Relaxed point defects in PbPtI6 (C2/c)

Each is one defect in a periodic cell, named by the atoms that it adds and removes. Nearby atoms may have rearranged, and its site needn't be the most stable one. Unless it was free, the lattice is the bulk crystal's, which may come from another functional.

One interstitial H atom (HI36Pb6Pt6, charge +1), loosely relaxed in r2SCAN+rVV10:
49
Lattice="-10.4598 0 0.1078 0.2807 0 11.2595 -5.2299 15.3131 0.0539" pbc="T T T"
Pt -2.63 7.665 0.037
I -8.496 10.162 0.113
Pt -7.854 12.753 0.09
I -12.4 10.25 0.182
I -13.79 15.309 0.174
I -10.466 3.298 0.554
I -5.165 8.312 0.664
I -10.392 13.389 0.74
Pb -10.69 1.094 2.683
I -7.419 2.463 2.678
I -7.285 12.513 2.699
I -12.582 7.353 2.768
Pb -5.234 6.023 2.878
Pb -10.333 11.089 2.939
I -3.212 2.208 3.056
I -8.353 7.401 3.113
I -13.462 12.349 3.183
I -10.531 3.326 4.961
I -5.202 8.316 5.016
I -10.365 13.421 5.1
I -8.408 0.054 5.549
Pt -2.502 2.56 5.625
I -3.244 5.13 5.622
H -6.858 0.73 5.705
I -7.118 5.075 5.734
Pt -7.728 7.687 5.71
I -8.331 10.285 5.694
I -6.922 15.301 5.715
Pt -12.889 12.747 5.78
I -12.206 10.198 5.879
I -10.265 7.073 6.398
I -4.945 12.093 6.357
I -4.963 1.816 6.5
I -1.856 2.919 8.199
I -7.106 7.978 8.307
I -12.334 13.172 8.384
Pb -4.999 4.28 8.589
Pb -10.179 9.327 8.637
I -8.117 2.826 8.674
I -2.884 7.941 8.679
I -8.105 12.986 8.724
Pb -5.029 14.322 8.66
I -5.082 1.927 10.738
I -10.262 7.032 10.789
I -5.02 12.09 10.76
I -1.76 0.065 11.214
I -3.034 5.071 11.249
Pt -7.628 2.605 11.303
I -6.931 5.194 11.289

One interstitial H atom (HI36Pb6Pt6, charge -1), loosely relaxed in r2SCAN+rVV10:
49
Lattice="-10.4598 0 0.1078 0.2807 0 11.2595 -5.2299 15.3131 0.0539" pbc="T T T"
Pt -2.723 7.738 0.029
I -7.371 5.132 0.114
I -7.002 15.214 0.095
I -12.352 10.314 0.152
H -9.163 2.779 0.265
I -11.17 3.108 0.722
I -5.232 8.431 0.68
I -10.25 13.427 0.677
I -7.387 2.307 2.652
I -12.65 7.411 2.74
I -7.212 12.328 2.666
Pb -10.446 0.956 2.793
Pb -5.381 6.051 2.768
Pb -10.328 11.129 2.861
I -3.284 2.019 3.136
I -8.422 7.457 3.108
I -13.463 12.437 3.129
I -10.482 3.221 4.936
I -5.249 8.307 5.021
I -10.351 13.423 5.043
I -3.231 5.078 5.545
I -8.321 0.025 5.632
Pt -2.487 2.499 5.649
I -7.111 5.041 5.645
Pt -7.768 7.644 5.705
Pt -12.869 12.743 5.726
I -12.226 10.142 5.757
I -8.378 10.252 5.761
I -6.956 15.248 5.793
I -4.921 12.081 6.323
I -10.293 6.945 6.375
I -4.942 1.792 6.474
I -1.727 2.963 8.19
I -7.159 7.851 8.305
I -12.243 13.059 8.321
Pb -4.92 4.105 8.529
Pb -4.838 14.388 8.516
Pb -10.263 9.191 8.615
I -7.964 2.747 8.697
I -2.949 8.036 8.663
I -8.012 13.009 8.711
I -4.932 12.03 10.638
I -4.551 1.998 10.755
I -10.391 6.909 10.793
I -3.288 5.219 11.238
Pt -7.336 2.492 11.27
I -8.241 10.063 11.262
Pt -7.457 12.66 11.304
I -13.253 15.24 11.328

One interstitial H atom (HI36Pb6Pt6, atomic moments summing to 0.8 μB), loosely relaxed in r2SCAN+rVV10:
49
Lattice="-10.4598 0 0.1078 0.2807 0 11.2595 -5.2299 15.3131 0.0539" pbc="T T T"
I -12.379 10.278 0.144
I -7.046 15.267 0.13
H -9.259 2.859 0.275
I -5.214 8.384 0.651
I -10.292 13.409 0.688
I -11.038 3.259 0.837
I -7.331 2.295 2.64
I -12.624 7.398 2.738
I -7.234 12.356 2.671
Pb -5.343 6.074 2.8
Pb -10.368 0.914 2.931
Pb -10.34 11.109 2.877
I -3.189 2.135 3.093
I -8.387 7.412 3.096
I -13.471 12.416 3.128
I -10.444 3.222 5.026
I -5.235 8.306 5.028
I -10.359 13.406 5.043
I -8.318 0.02 5.621
I -3.211 5.092 5.594
Pt -2.478 2.509 5.65
I -7.1 5.035 5.678
Pt -7.757 7.64 5.704
I -8.378 10.244 5.735
Pt -12.878 12.733 5.723
I -6.963 15.246 5.733
I -12.233 10.137 5.753
I -4.933 12.068 6.314
I -4.957 1.797 6.399
I -10.282 6.96 6.374
I -1.801 2.878 8.223
I -7.154 7.872 8.304
I -12.264 13.06 8.323
Pb -4.994 4.134 8.447
Pb -4.869 14.343 8.491
Pb -10.275 9.235 8.571
I -8.008 2.692 8.691
I -2.937 8.007 8.656
I -8.019 13.06 8.711
I -4.687 1.894 10.681
I -4.953 12.051 10.668
I -10.339 6.955 10.769
I -3.202 5.164 11.225
Pt -7.375 2.462 11.266
I -7.008 5.099 11.318
Pt -2.409 7.705 11.277
I -8.236 10.12 11.253
Pt -7.482 12.703 11.314
I -13.32 15.225 11.359
